Relaxed structures: WOBr3

A uniaxial stress strained WOBr3 along [100]. Positive strain is tensile. Indices refer to the conventional cell of the ordered crystal (C2/m). The atoms and the rest of the lattice relaxed, so that the only stress is the imposed one.

WOBr3 (C2/m), relaxed in r2SCAN+rVV10 (our DFT code):
{"group": "C2/m", "cell": {"a": 13.095, "b": 3.759, "c": 11.316, "beta": 117.25}, "sites": [["Br", "4i", 0.1006, 0, 0.3965], ["Br", "4i", 0.1037, 0, 0.954], ["Br", "4i", 0.1715, 0.5, 0.7079], ["O", "4i", 0.1153, 0.5, 0.1856], ["W", "4i", 0.1213, 0, 0.1946]]}

WOBr3 (C2/m), relaxed in rVV10 (our DFT code):
{"group": "C2/m", "cell": {"a": 13.098, "b": 3.808, "c": 11.321, "beta": 116.9}, "sites": [["Br", "4i", 0.1003, 0, 0.4013], ["Br", "4i", 0.1057, 0, 0.9527], ["Br", "4i", 0.1679, 0.5, 0.7063], ["O", "4i", 0.1175, 0.5, 0.1895], ["W", "4i", 0.1223, 0, 0.1967]]}

WOBr3 (C2/m), relaxed in vdW-DF-cx (SIESTA):
{"group": "C2/m", "cell": {"a": 13.031, "b": 3.787, "c": 11.316, "beta": 118.63}, "sites": [["Br", "4i", 0.1047, 0, 0.9526], ["Br", "4i", 0.1084, 0, 0.4001], ["Br", "4i", 0.1635, 0.5, 0.706], ["O", "4i", 0.1206, 0.5, 0.1888], ["W", "4i", 0.125, 0, 0.1954]]}

WOBr3 (C2/m), -2% uniaxial strain along [100], relaxed in r2SCAN+rVV10 (our DFT code):
{"group": "C2/m", "cell": {"a": 12.817, "b": 3.759, "c": 11.267, "beta": 116.36}, "sites": [["Br", "4i", 0.0996, 0, 0.3974], ["Br", "4i", 0.1066, 0, 0.9545], ["Br", "4i", 0.1694, 0.5, 0.7078], ["O", "4i", 0.1139, 0.5, 0.1845], ["W", "4i", 0.1207, 0, 0.1944]]}

WOBr3 (C2/m), -2% uniaxial strain along [100], relaxed in rVV10 (our DFT code):
{"group": "C2/m", "cell": {"a": 12.824, "b": 3.81, "c": 11.312, "beta": 116.39}, "sites": [["Br", "4i", 0.1013, 0, 0.4024], ["Br", "4i", 0.1084, 0, 0.9536], ["Br", "4i", 0.1643, 0.5, 0.7058], ["O", "4i", 0.1173, 0.5, 0.1893], ["W", "4i", 0.1225, 0, 0.1966]]}

WOBr3 (C2/m), -2% uniaxial strain along [100], relaxed in vdW-DF-cx (SIESTA):
{"group": "C2/m", "cell": {"a": 12.765, "b": 3.788, "c": 11.255, "beta": 117.82}, "sites": [["Br", "4i", 0.1073, 0, 0.9529], ["Br", "4i", 0.108, 0, 0.4014], ["Br", "4i", 0.1611, 0.5, 0.7061], ["O", "4i", 0.12, 0.5, 0.1886], ["W", "4i", 0.1247, 0, 0.1953]]}

WOBr3 (C2/m), -1% uniaxial strain along [100], relaxed in r2SCAN+rVV10 (our DFT code):
{"group": "C2/m", "cell": {"a": 12.948, "b": 3.759, "c": 11.29, "beta": 116.78}, "sites": [["Br", "4i", 0.0999, 0, 0.3969], ["Br", "4i", 0.1053, 0, 0.9543], ["Br", "4i", 0.1705, 0.5, 0.7078], ["O", "4i", 0.1144, 0.5, 0.1849], ["W", "4i", 0.1209, 0, 0.1945]]}

WOBr3 (C2/m), -1% uniaxial strain along [100], relaxed in rVV10 (our DFT code):
{"group": "C2/m", "cell": {"a": 12.955, "b": 3.809, "c": 11.32, "beta": 116.7}, "sites": [["Br", "4i", 0.1011, 0, 0.4019], ["Br", "4i", 0.1071, 0, 0.9532], ["Br", "4i", 0.1657, 0.5, 0.706], ["O", "4i", 0.1176, 0.5, 0.1894], ["W", "4i", 0.1226, 0, 0.1967]]}

WOBr3 (C2/m), -1% uniaxial strain along [100], relaxed in vdW-DF-cx (SIESTA):
{"group": "C2/m", "cell": {"a": 12.896, "b": 3.787, "c": 11.281, "beta": 118.22}, "sites": [["Br", "4i", 0.106, 0, 0.9527], ["Br", "4i", 0.1082, 0, 0.4008], ["Br", "4i", 0.1622, 0.5, 0.706], ["O", "4i", 0.1204, 0.5, 0.1888], ["W", "4i", 0.1249, 0, 0.1954]]}

WOBr3 (C2/m), +1% uniaxial strain along [100], relaxed in r2SCAN+rVV10 (our DFT code):
{"group": "C2/m", "cell": {"a": 13.207, "b": 3.758, "c": 11.33, "beta": 117.5}, "sites": [["Br", "4i", 0.1006, 0, 0.3961], ["Br", "4i", 0.1026, 0, 0.9537], ["Br", "4i", 0.1728, 0.5, 0.7081], ["O", "4i", 0.1154, 0.5, 0.1857], ["W", "4i", 0.1212, 0, 0.1946]]}

WOBr3 (C2/m), +1% uniaxial strain along [100], relaxed in rVV10 (our DFT code):
{"group": "C2/m", "cell": {"a": 13.214, "b": 3.808, "c": 11.329, "beta": 117.16}, "sites": [["Br", "4i", 0.1003, 0, 0.401], ["Br", "4i", 0.1045, 0, 0.9523], ["Br", "4i", 0.1691, 0.5, 0.7066], ["O", "4i", 0.1177, 0.5, 0.1898], ["W", "4i", 0.1223, 0, 0.1967]]}

WOBr3 (C2/m), +1% uniaxial strain along [100], relaxed in vdW-DF-cx (SIESTA):
{"group": "C2/m", "cell": {"a": 13.155, "b": 3.786, "c": 11.346, "beta": 119.03}, "sites": [["Br", "4i", 0.1032, 0, 0.9522], ["Br", "4i", 0.1094, 0, 0.3996], ["Br", "4i", 0.1642, 0.5, 0.7061], ["O", "4i", 0.1213, 0.5, 0.189], ["W", "4i", 0.1255, 0, 0.1954]]}

WOBr3 (C2/m), +2% uniaxial strain along [100], relaxed in r2SCAN+rVV10 (our DFT code):
{"group": "C2/m", "cell": {"a": 13.336, "b": 3.758, "c": 11.352, "beta": 117.85}, "sites": [["Br", "4i", 0.1012, 0, 0.9534], ["Br", "4i", 0.1013, 0, 0.3959], ["Br", "4i", 0.1739, 0.5, 0.7084], ["O", "4i", 0.1158, 0.5, 0.186], ["W", "4i", 0.1215, 0, 0.1947]]}

WOBr3 (C2/m), +2% uniaxial strain along [100], relaxed in rVV10 (our DFT code):
{"group": "C2/m", "cell": {"a": 13.342, "b": 3.807, "c": 11.31, "beta": 117.15}, "sites": [["Br", "4i", 0.0991, 0, 0.4008], ["Br", "4i", 0.1033, 0, 0.9516], ["Br", "4i", 0.1718, 0.5, 0.7073], ["O", "4i", 0.1172, 0.5, 0.1897], ["W", "4i", 0.1217, 0, 0.1966]]}

WOBr3 (C2/m), +2% uniaxial strain along [100], relaxed in vdW-DF-cx (SIESTA):
{"group": "C2/m", "cell": {"a": 13.282, "b": 3.786, "c": 11.36, "beta": 119.22}, "sites": [["Br", "4i", 0.1019, 0, 0.9519], ["Br", "4i", 0.1093, 0, 0.3993], ["Br", "4i", 0.1661, 0.5, 0.7066], ["O", "4i", 0.1212, 0.5, 0.1891], ["W", "4i", 0.1253, 0, 0.1954]]}

WOBr3 (C2/m), +2% uniaxial strain along [100], other dimensions held, relaxed in r2SCAN+rVV10 (our DFT code):
{"group": "C2/m", "cell": {"a": 13.349, "b": 3.758, "c": 11.361, "beta": 117.67}, "sites": [["Br", "4i", 0.1001, 0, 0.3952], ["Br", "4i", 0.1013, 0, 0.9536], ["Br", "4i", 0.1752, 0.5, 0.709], ["O", "4i", 0.1152, 0.5, 0.1859], ["W", "4i", 0.1207, 0, 0.1943]]}

WOBr3 (C2/m), +2% uniaxial strain along [100], other dimensions held, relaxed in rVV10 (our DFT code):
{"group": "C2/m", "cell": {"a": 13.356, "b": 3.808, "c": 11.368, "beta": 117.38}, "sites": [["Br", "4i", 0.0997, 0, 0.3997], ["Br", "4i", 0.1033, 0, 0.9523], ["Br", "4i", 0.1713, 0.5, 0.707], ["O", "4i", 0.1174, 0.5, 0.1895], ["W", "4i", 0.122, 0, 0.1964]]}

WOBr3 (C2/m), +2% uniaxial strain along [100], other dimensions held, relaxed in vdW-DF-cx (SIESTA):
{"group": "C2/m", "cell": {"a": 13.296, "b": 3.787, "c": 11.368, "beta": 119.11}, "sites": [["Br", "4i", 0.1018, 0, 0.9519], ["Br", "4i", 0.1089, 0, 0.3989], ["Br", "4i", 0.1667, 0.5, 0.7071], ["O", "4i", 0.1209, 0.5, 0.1888], ["W", "4i", 0.1251, 0, 0.1951]]}
